Relaxed structures from a DFT study of gaseous Si(CH2SiMe3)(OMe)3; name: trimethoxy(trimethylsilylmethyl)silane

They can include metastable forms and fragments. An ion may have rearranged or come apart. Learned potentials proposed many of the starting structures.

The neutral form of Si(CH2SiMe3)(OMe)3 (7 C, 20 H, 3 O and 2 Si atoms, singlet), relaxed in ωB97X-D3(BJ):
32
pbc="F F F"
Si -0.588 -0.771 -0.677
C 1.225 2.577 0.134
Si 1.13 1.046 1.209
C -0.377 1.15 2.312
C 2.677 0.94 2.265
C 1.045 -0.486 0.123
H 1.385 3.474 0.755
H 0.29 2.718 -0.428
H 2.057 2.517 -0.586
H -1.29 1.286 1.713
H -0.291 1.999 3.009
H -0.503 0.229 2.902
H 2.65 0.054 2.92
H 2.781 1.83 2.907
H 3.581 0.869 1.639
H 1.281 -1.367 0.744
H 1.828 -0.413 -0.65
C -2.969 -1.563 0.231
O -1.593 -1.333 0.486
H -3.421 -2.004 1.132
H -3.111 -2.26 -0.613
H -3.49 -0.62 -0.004
C -0.87 1.116 -2.566
O -1.258 0.584 -1.311
H -1.072 0.401 -3.379
H -1.444 2.037 -2.745
H 0.205 1.37 -2.581
C 0.049 -3.122 -1.776
O -0.498 -1.827 -1.939
H 1.109 -3.077 -1.47
H -0.013 -3.654 -2.737
H -0.507 -3.701 -1.018

The cation of Si(CH2SiMe3)(OMe)3 (7 C, 20 H, 3 O and 2 Si atoms, charge +1, doublet), relaxed in ωB97X-D3(BJ):
32
pbc="F F F"
Si -0.385 -1.139 -0.34
C 1.748 2.1 -0.488
Si 0.639 1.126 0.623
C -0.362 2.04 1.877
C 2.758 1.275 2.552
C 0.957 -0.704 0.843
H 2.577 2.568 0.059
H 1.181 2.906 -0.979
H 2.173 1.453 -1.271
H -1.015 2.767 1.368
H 0.261 2.597 2.589
H -1.001 1.345 2.443
H 2.222 0.736 3.338
H 2.83 2.364 2.619
H 3.501 0.737 1.959
H 0.779 -1.071 1.862
H 1.957 -1.008 0.505
C -2.831 -2.372 -0.259
O -1.642 -1.857 0.348
H -2.974 -3.41 0.075
H -2.766 -2.351 -1.359
H -3.691 -1.77 0.067
C -1.549 1.271 -1.446
O -0.664 0.565 -0.55
H -1.433 0.852 -2.454
H -2.582 1.158 -1.09
H -1.265 2.331 -1.446
C 0.122 -2.965 -2.303
O -0.056 -1.621 -1.839
H 1.173 -3.267 -2.177
H -0.135 -2.993 -3.37
H -0.527 -3.666 -1.756

The neutral form of Si(CH2SiMe3)(OMe)2 (6 C, 17 H, 2 O and 2 Si atoms, doublet), relaxed in ωB97X-D3(BJ):
27
pbc="F F F"
Si 0.911 -1.434 -0.775
C -1.842 -0.364 1.834
Si -0.336 0.601 1.29
C 0.232 1.717 2.688
C -0.744 1.651 -0.205
C 1.063 -0.598 0.885
H -2.167 -1.049 1.036
H -2.677 0.314 2.076
H -1.624 -0.964 2.732
H -0.564 2.422 2.978
H 0.504 1.13 3.58
H 1.114 2.309 2.393
H -1.106 1.029 -1.038
H -1.526 2.387 0.043
H 0.14 2.204 -0.561
H 2.027 -0.06 0.898
H 1.117 -1.363 1.678
C -1.243 -2.354 -2.158
O -0.653 -1.925 -0.941
H -1.181 -1.566 -2.927
H -2.301 -2.585 -1.964
H -0.749 -3.263 -2.543
C 2.367 0.376 -2.2
O 1.18 -0.372 -2.019
H 2.314 0.885 -3.174
H 3.263 -0.27 -2.193
H 2.481 1.142 -1.413

The cation of Si(CH2SiMe3)(OMe)2 (6 C, 17 H, 2 O and 2 Si atoms, charge +1, singlet), relaxed in ωB97X-D3(BJ):
27
pbc="F F F"
Si 0.595 -1.058 -0.787
C -1.899 -0.261 2.021
Si -0.412 0.671 1.42
C 0.341 1.798 2.684
C -0.789 1.568 -0.187
C 0.924 -0.646 0.92
H -2.264 -0.975 1.266
H -2.722 0.435 2.25
H -1.671 -0.823 2.941
H -0.391 2.562 2.995
H 0.643 1.239 3.583
H 1.226 2.322 2.29
H -1.21 0.903 -0.967
H -1.556 2.341 -0.023
H 0.097 2.076 -0.602
H 1.927 -0.204 1.019
H 0.836 -1.528 1.571
C -1.137 -2.538 -2.364
O -0.577 -2.051 -1.122
H -0.597 -2.118 -3.223
H -2.193 -2.242 -2.393
H -1.055 -3.633 -2.359
C 2.434 0.482 -2.187
O 1.357 -0.465 -2.034
H 2.034 1.369 -2.696
H 3.208 0.013 -2.807
H 2.854 0.763 -1.211

The anion of Si(CH2SiMe3)(OMe)2 (6 C, 17 H, 2 O and 2 Si atoms, charge -1, singlet), relaxed in ωB97X-D3(BJ):
27
pbc="F F F"
Si 1.22 -1.376 -0.819
C -0.307 0.778 3.253
Si -0.454 0.222 1.442
C -0.332 1.782 0.404
C -2.19 -0.491 1.261
C 0.834 -1.054 1.053
H -0.398 -0.084 3.937
H -1.091 1.509 3.52
H 0.674 1.249 3.438
H -1.079 2.53 0.723
H 0.675 2.222 0.484
H -0.493 1.525 -0.653
H -2.329 -1.359 1.928
H -2.962 0.258 1.508
H -2.331 -0.827 0.223
H 1.796 -0.762 1.511
H 0.535 -2.008 1.525
C -0.775 -1.369 -2.707
O -0.385 -1 -1.42
H -0.74 -0.511 -3.411
H -1.818 -1.747 -2.703
H -0.126 -2.168 -3.123
C 2.423 0.543 -2.309
O 2.03 0.16 -1.028
H 1.597 1.028 -2.871
H 2.77 -0.322 -2.917
H 3.256 1.272 -2.251
